Relaxed structures from a DFT study of the In vacancy at the perfect screw dislocation in InP (F-43m)

They can include metastable forms and reference structures, such as a clean host or a free molecule. Learned potentials proposed many of the starting structures, and made any amorphous part.

The defect in the dipole's cell (In287P288, charge +2, net moment 1 μB), relaxed in r2SCAN:
575
Lattice="22.1075 -20.4519 2.0873 21.4886 20.4519 -2.0897 0 0 16.707" pbc="T T T"
In 31.321 10.637 -1.016
P 14.398 9.729 -0.818
P 28.9 9.828 -0.794
In 14.389 7.168 -0.717
P 19.248 6.377 -0.55
P 26.486 6.436 -0.598
P 21.648 9.808 -0.572
In 16.808 10.586 -0.647
In 24.055 10.684 -0.609
P 16.811 13.145 -0.616
In 26.464 14.111 -0.632
In 21.65 7.252 -0.523
P 24.052 13.24 -0.536
In 19.217 14.019 -0.513
In 19.274 3.825 -0.389
P 19.199 16.575 -0.343
In 21.598 17.467 -0.318
In 42.373 0.423 0.026
In 35.556 0.526 0.047
P 21.49 20.013 -0.018
In 6.022 0.5 0.112
P 31.276 0.56 0.253
P 26.827 -3.722 0.405
In 14.7 -3.076 0.412
P 5.916 3.04 0.419
In 29.249 -2.827 0.542
In 37.468 3.802 0.471
P 12.349 -4.05 0.741
P 35.023 2.911 0.69
In 8.326 3.851 0.679
P 31.639 -7.195 0.836
In 12.286 -6.567 0.823
P 8.328 6.421 0.779
In 32.548 7.221 0.925
P 10.749 9.785 1.003
P 32.552 9.779 1.034
In 10.746 7.214 1.122
P 9.84 -7.258 1.19
In 34.039 -6.356 1.189
P 34.002 -3.706 1.233
In 13.17 10.595 1.223
P 30.114 6.481 1.251
In 27.693 10.7 1.324
P 13.228 2.89 1.374
In 30.077 3.959 1.371
P 15.614 6.339 1.407
P 27.699 13.262 1.418
P 11.15 -0.614 1.523
In 18.022 7.202 1.522
In 25.27 7.293 1.494
P 18.021 9.76 1.457
P 25.278 9.847 1.467
In 20.428 10.633 1.519
In 15.594 13.989 1.459
In 36.475 -3.061 1.613
In 7.344 -2.875 1.57
In 15.623 3.779 1.574
P 22.87 6.411 1.572
P 20.422 13.189 1.576
In 22.828 14.067 1.572
P 4.946 -3.783 1.65
P 20.488 2.968 1.731
P 27.704 3.043 1.656
In 22.88 3.858 1.725
P 22.797 16.62 1.753
P 25.347 -0.412 2.047
In 13.459 0.382 2.002
In 27.695 0.496 1.976
P 18.205 -0.465 2.107
P 36.395 -0.528 2.137
In 20.594 0.425 2.054
In 2.385 0.459 2.089
P 7.236 -0.354 2.178
In 38.818 0.399 2.158
P 20.804 -17.483 2.412
In 23.21 -16.594 2.417
P 23.113 -3.83 2.38
In 18.284 -3.014 2.381
In 25.509 -2.947 2.433
P 15.887 -3.895 2.525
P 38.67 2.935 2.525
In 4.719 3.88 2.524
P 23.182 -14.039 2.566
In 18.344 -13.243 2.611
In 25.591 -13.17 2.643
In 20.742 -9.816 2.613
P 20.734 -7.259 2.555
In 23.14 -6.384 2.56
P 15.922 -14.108 2.726
P 18.33 -10.69 2.671
P 25.592 -10.606 2.668
P 28.01 -7.165 2.712
In 15.895 -6.449 2.665
P 30.483 -3.749 2.698
In 11.039 -3.019 2.7
In 27.998 -9.733 2.806
P 9.551 3.125 2.839
In 13.486 -9.861 2.888
P 13.491 -7.308 2.924
In 30.43 -6.338 2.892
In 33.798 3.834 2.908
P 33.79 6.382 2.972
In 9.484 0.589 3.092
In 31.166 0.716 3.11
In 31.333 10.675 3.159
P 35.286 -7.287 3.26
In 8.629 -6.33 3.321
P 11.982 6.348 3.261
In 32.851 -3.001 3.449
P 31.357 3.197 3.417
In 11.987 3.774 3.388
In 28.895 7.308 3.382
P 14.382 9.764 3.357
P 28.91 9.859 3.393
P 8.665 -3.757 3.521
In 14.391 7.198 3.461
In 16.8 10.599 3.53
In 26.463 14.1 3.538
P 19.239 6.36 3.629
P 26.489 6.458 3.581
P 21.646 9.798 3.607
In 24.053 10.676 3.569
P 16.798 13.159 3.562
P 24.052 13.231 3.64
P 37.694 -3.906 3.691
P 16.848 2.921 3.713
In 26.478 3.913 3.721
In 21.643 7.242 3.653
In 19.207 14.027 3.67
In 40.098 -3.029 3.843
In 3.71 -2.946 3.786
P 24.099 3.012 3.832
In 19.252 3.804 3.792
P 19.179 16.582 3.842
In 21.58 17.471 3.868
P 29.016 -0.355 4.038
In 16.894 0.385 4.131
In 24.187 0.469 4.13
P 14.458 -0.486 4.248
P 40.046 -0.483 4.181
P 3.532 -0.413 4.171
P 21.816 -0.438 4.153
In 42.43 0.425 4.194
P 21.479 20.016 4.195
In 35.288 0.429 4.281
In 5.907 0.457 4.253
In 21.899 -2.984 4.45
P 24.424 -17.447 4.487
In 19.596 -16.633 4.53
P 19.504 -3.868 4.477
In 19.526 -6.421 4.642
P 26.743 -3.778 4.568
In 14.636 -3.031 4.587
In 29.138 -2.89 4.645
P 32.951 -0.57 4.557
P 5.94 3.02 4.598
P 19.558 -14.08 4.685
P 26.8 -14.016 4.738
In 21.97 -13.203 4.663
P 21.958 -10.645 4.705
In 24.369 -9.775 4.744
P 17.122 -7.293 4.739
P 24.362 -7.214 4.669
In 37.464 3.805 4.669
In 17.129 -9.845 4.776
In 26.769 -6.343 4.768
In 14.726 -13.256 4.858
In 29.209 -13.168 4.921
P 14.721 -10.711 4.936
P 29.207 -10.609 4.91
P 12.197 -3.777 4.889
P 35.057 2.923 4.883
In 8.324 3.963 4.9
P 31.638 -7.247 5.019
In 12.235 -6.368 4.99
P 8.312 6.497 4.97
In 31.629 -9.813 5.14
In 32.546 7.248 5.108
P 10.751 9.787 5.183
P 32.551 9.801 5.21
In 10.752 7.223 5.297
P 9.837 -7.214 5.369
In 34.081 -6.556 5.364
P 34.155 -4.028 5.396
P 30.122 6.463 5.448
In 13.172 10.586 5.438
In 27.682 10.708 5.505
P 13.211 2.83 5.588
In 30.083 3.92 5.553
P 15.605 6.32 5.58
P 18.017 9.757 5.63
P 25.273 9.844 5.647
P 27.683 13.259 5.601
In 15.587 13.985 5.65
In 7.368 -2.92 5.723
P 22.866 6.412 5.749
In 18.015 7.195 5.7
In 25.265 7.292 5.676
In 20.427 10.63 5.695
P 20.426 13.189 5.75
In 22.834 14.07 5.748
P 4.955 -3.799 5.822
In 36.507 -3.08 5.799
P 27.702 3.058 5.813
In 15.61 3.752 5.764
P 20.486 2.968 5.905
In 22.876 3.861 5.901
P 22.806 16.625 5.926
In 9.458 0.552 6.046
In 27.788 0.526 6.099
P 18.195 -0.477 6.203
P 36.565 -0.543 6.215
P 25.412 -0.396 6.238
In 20.573 0.422 6.189
P 7.117 -0.414 6.308
In 38.903 0.404 6.309
In 2.384 0.455 6.314
In 13.358 0.347 6.437
In 18.27 -3.02 6.539
P 20.813 -17.484 6.59
In 23.215 -16.601 6.592
P 23.113 -3.824 6.569
In 25.508 -2.939 6.617
P 23.184 -14.046 6.743
P 20.736 -7.253 6.741
In 23.141 -6.382 6.743
P 15.876 -3.904 6.658
P 38.695 2.93 6.699
In 4.715 3.875 6.679
In 18.353 -13.232 6.795
In 25.592 -13.176 6.823
P 25.581 -10.618 6.844
In 20.747 -9.81 6.796
In 15.895 -6.455 6.826
P 30.396 -3.804 6.812
P 32.923 -0.588 6.826
P 15.94 -14.098 6.918
P 18.338 -10.679 6.857
P 27.984 -7.207 6.881
In 13.487 -9.849 7.03
In 27.993 -9.769 6.979
P 13.482 -7.297 7.022
In 30.397 -6.372 7.049
P 9.539 2.989 6.97
In 33.77 3.826 7.05
In 11.048 -3.126 7.133
P 33.773 6.377 7.148
In 32.821 -3.117 7.335
In 31.324 10.656 7.346
P 11.965 6.344 7.437
P 35.284 -7.309 7.506
In 8.611 -6.349 7.515
In 11.937 3.776 7.542
P 14.395 9.727 7.539
P 11.153 -0.61 7.614
P 31.338 3.1 7.609
In 14.388 7.168 7.639
In 28.882 7.319 7.55
P 28.898 9.861 7.57
P 8.619 -3.792 7.736
In 16.802 10.593 7.709
In 24.059 10.683 7.75
P 16.802 13.153 7.743
In 26.47 14.104 7.727
P 19.252 6.376 7.807
P 26.486 6.445 7.756
In 21.656 7.25 7.835
P 21.652 9.806 7.786
P 24.056 13.238 7.821
In 19.209 14.023 7.844
P 37.682 -3.912 7.903
P 16.884 2.935 7.897
In 26.479 3.897 7.906
In 40.077 -3.025 8.035
In 3.723 -2.939 7.958
P 24.093 3.007 8.004
In 19.277 3.824 7.971
P 19.182 16.578 8.016
In 21.582 17.465 8.041
In 35.137 0.348 8.152
In 31.159 0.642 8.219
P 21.762 -0.436 8.32
P 28.883 -0.431 8.28
In 17.109 0.408 8.311
In 24.143 0.462 8.278
P 14.777 -0.529 8.404
P 39.993 -0.485 8.403
P 3.618 -0.401 8.363
In 42.377 0.419 8.4
P 21.471 20.008 8.364
In 6.021 0.497 8.473
In 21.874 -2.982 8.624
P 24.418 -17.447 8.671
In 19.606 -16.628 8.71
P 19.477 -3.862 8.652
P 26.735 -3.804 8.744
In 21.974 -13.206 8.839
P 24.356 -7.226 8.849
In 19.51 -6.417 8.82
In 14.706 -3.07 8.769
In 29.148 -2.965 8.835
P 5.915 3.037 8.777
In 37.416 3.752 8.818
P 19.566 -14.079 8.863
P 26.802 -14.019 8.918
P 21.959 -10.651 8.883
In 24.367 -9.784 8.923
P 17.102 -7.285 8.92
In 26.762 -6.364 8.94
In 14.709 -13.24 9.03
In 17.113 -9.841 8.955
P 35.003 2.826 8.996
In 8.325 3.85 9.035
In 29.205 -13.152 9.133
P 14.694 -10.683 9.113
P 29.208 -10.596 9.101
P 12.355 -4.042 9.096
P 8.326 6.42 9.136
P 31.625 -7.232 9.186
In 12.292 -6.558 9.18
In 31.636 -9.801 9.319
In 32.556 7.241 9.293
P 10.745 9.785 9.363
P 32.555 9.795 9.396
P 9.844 -7.242 9.547
In 34.026 -6.396 9.524
P 34.017 -3.81 9.532
In 10.743 7.215 9.48
P 30.114 6.511 9.623
In 13.168 10.593 9.584
P 13.228 2.892 9.73
In 30.077 3.992 9.697
In 27.699 10.693 9.702
P 15.613 6.342 9.763
P 18.02 9.762 9.81
P 25.281 9.844 9.827
P 27.703 13.256 9.782
In 15.576 14.012 9.81
In 7.347 -2.878 9.926
P 11.152 -0.612 9.878
In 15.623 3.781 9.931
P 22.877 6.407 9.931
In 18.022 7.203 9.876
In 25.278 7.291 9.855
In 20.427 10.634 9.872
P 20.421 13.19 9.928
In 22.828 14.065 9.926
P 4.95 -3.789 10.007
In 36.434 -3.023 9.957
P 27.714 3.037 9.982
P 20.497 2.966 10.091
In 22.89 3.853 10.089
P 22.795 16.617 10.105
P 36.236 -0.492 10.34
In 27.651 0.49 10.312
P 25.31 -0.422 10.406
In 13.461 0.384 10.358
In 20.61 0.423 10.425
P 18.217 -0.463 10.47
P 7.239 -0.357 10.535
In 38.669 0.381 10.456
In 2.369 0.454 10.458
P 23.095 -3.839 10.738
In 18.289 -3.013 10.741
P 20.805 -17.486 10.776
In 23.209 -16.599 10.777
In 25.49 -2.959 10.785
P 23.177 -14.046 10.925
P 20.725 -7.267 10.912
In 23.128 -6.393 10.917
P 15.891 -3.891 10.883
P 38.634 2.916 10.876
In 4.717 3.878 10.882
In 18.332 -13.258 10.967
In 25.586 -13.18 11.001
P 18.326 -10.701 11.026
P 25.581 -10.62 11.024
In 20.735 -9.825 10.97
In 15.9 -6.445 11.024
P 30.433 -3.801 10.992
P 15.917 -14.139 11.075
P 27.989 -7.195 11.062
In 11.042 -3.019 11.056
In 13.492 -9.852 11.249
In 27.987 -9.754 11.16
In 30.407 -6.365 11.229
P 9.551 3.127 11.194
In 33.79 3.766 11.19
P 13.495 -7.301 11.282
P 33.779 6.327 11.318
In 9.487 0.591 11.447
In 31.333 10.66 11.527
P 35.279 -7.294 11.613
In 32.819 -2.979 11.615
In 31.233 0.565 11.55
P 11.982 6.351 11.617
In 8.632 -6.332 11.683
P 31.345 3.085 11.71
In 11.986 3.777 11.743
P 14.38 9.77 11.718
In 14.39 7.202 11.818
In 28.914 7.264 11.779
P 28.917 9.825 11.77
P 8.668 -3.759 11.878
P 26.496 6.444 11.942
In 16.798 10.605 11.88
In 24.052 10.673 11.925
P 16.794 13.167 11.905
In 26.463 14.098 11.895
P 37.658 -3.876 12.046
P 19.24 6.358 11.981
In 21.643 7.241 12.005
P 21.646 9.797 11.959
P 24.052 13.228 11.993
In 19.204 14.033 12.018
In 3.71 -2.95 12.139
P 16.85 2.92 12.067
In 19.255 3.802 12.147
In 26.504 3.898 12.066
In 40.066 -3.02 12.195
P 24.121 3.002 12.192
P 19.172 16.591 12.184
In 21.577 17.473 12.215
P 28.974 -0.358 12.362
P 39.93 -0.472 12.511
P 3.534 -0.417 12.527
P 21.845 -0.436 12.528
In 35.05 0.301 12.541
In 16.896 0.383 12.488
In 24.229 0.461 12.523
P 21.457 20.018 12.527
P 14.459 -0.488 12.604
In 42.345 0.417 12.55
In 5.907 0.456 12.608
P 24.421 -17.451 12.847
P 19.509 -3.871 12.838
In 21.905 -2.985 12.816
In 19.561 -16.649 12.881
P 26.737 -3.786 12.919
In 14.636 -3.034 12.944
In 29.128 -2.878 12.926
P 32.814 -0.794 12.86
P 19.544 -14.094 13.042
In 21.956 -13.213 13.019
P 24.355 -7.219 13.025
In 19.524 -6.426 13
P 5.942 3.02 12.954
In 37.391 3.749 13.012
P 26.8 -14.017 13.096
P 21.951 -10.654 13.062
In 17.121 -9.859 13.13
In 24.361 -9.781 13.098
P 17.121 -7.304 13.096
In 26.761 -6.346 13.111
In 14.711 -13.288 13.199
P 12.197 -3.782 13.246
P 34.985 2.82 13.203
In 29.208 -13.166 13.279
P 14.715 -10.737 13.29
P 29.207 -10.605 13.268
In 12.233 -6.375 13.35
In 8.325 3.967 13.256
P 8.315 6.502 13.325
P 31.634 -7.227 13.375
In 31.626 -9.798 13.497
In 32.546 7.181 13.465
P 10.751 9.8 13.538
P 32.547 9.745 13.567
P 9.837 -7.226 13.731
In 34.087 -6.544 13.714
P 34.139 -3.998 13.673
In 10.753 7.232 13.652
P 30.151 6.318 13.829
In 13.17 10.601 13.798
P 13.21 2.828 13.94
In 30.129 3.728 13.934
P 15.605 6.319 13.932
In 27.68 10.701 13.862
In 18.014 7.196 14.049
In 25.264 7.283 14.03
P 18.017 9.758 13.977
P 25.272 9.836 14.001
In 20.426 10.632 14.044
P 27.68 13.253 13.957
In 15.595 13.976 14.001
In 7.369 -2.922 14.076
In 15.609 3.751 14.115
P 22.864 6.409 14.102
P 20.426 13.192 14.096
In 22.834 14.072 14.097
P 4.956 -3.801 14.175
In 36.481 -3.09 14.182
P 27.704 3.038 14.179
P 20.493 2.965 14.258
In 22.885 3.858 14.252
P 22.809 16.628 14.27
In 9.46 0.553 14.398
In 20.578 0.419 14.548
In 27.914 0.52 14.502
P 18.198 -0.481 14.558
P 36.37 -0.525 14.59
P 25.507 -0.384 14.633
P 7.121 -0.416 14.659
In 38.791 0.377 14.661
In 2.368 0.458 14.656
In 13.354 0.345 14.789
P 20.791 -17.489 14.94
In 23.199 -16.605 14.945
P 23.139 -3.818 14.931
In 18.268 -3.026 14.895
P 15.874 -3.915 15.013
In 25.54 -2.927 14.983
P 38.662 2.916 15.046
In 4.714 3.88 15.03
P 23.18 -14.048 15.097
In 18.323 -13.258 15.149
P 20.74 -7.258 15.098
In 23.148 -6.377 15.102
In 25.589 -13.171 15.177
P 18.327 -10.699 15.212
P 25.585 -10.609 15.198
In 20.738 -9.818 15.153
P 27.988 -7.182 15.234
In 15.888 -6.469 15.181
P 30.367 -3.741 15.171
P 15.908 -14.145 15.268
In 27.997 -9.753 15.334
P 9.54 2.989 15.323
In 13.477 -9.879 15.383
P 13.476 -7.322 15.378
In 30.398 -6.348 15.406
In 33.691 3.645 15.384
In 11.044 -3.129 15.487
P 33.724 6.238 15.511
In 32.807 -3.333 15.665
P 11.968 6.344 15.787
P 35.279 -7.283 15.869
In 8.608 -6.353 15.87
In 11.938 3.776 15.893
In 28.892 7.279 15.883
P 11.151 -0.613 15.967
P 8.616 -3.796 16.09
P 31.275 2.702 16.141
P 16.882 2.933 16.246
P 37.697 -3.915 16.255
In 3.725 -2.934 16.305
In 26.486 3.89 16.274
In 40.095 -3.023 16.389
P 24.097 3.005 16.358
In 24.165 0.46 16.632
P 39.978 -0.478 16.729
P 3.619 -0.396 16.699
P 21.779 -0.435 16.673
P 29.2 -0.23 16.711
In 17.101 0.406 16.657
P 14.771 -0.535 16.753
P 24.415 -17.444 17.019
P 19.48 -3.868 17.005
In 21.88 -2.982 16.977
In 19.585 -16.638 17.057
P 19.559 -14.085 17.214
In 21.97 -13.202 17.19
P 21.97 -10.642 17.236
P 24.392 -7.193 17.204
In 19.503 -6.426 17.173
P 26.806 -14.011 17.27
In 17.091 -9.868 17.306
In 24.38 -9.759 17.276
P 17.094 -7.305 17.273
In 26.802 -6.302 17.3
In 14.66 -13.308 17.377
In 29.209 -13.14 17.486
P 14.671 -10.736 17.466
P 29.217 -10.579 17.454
In 31.644 -9.779 17.673
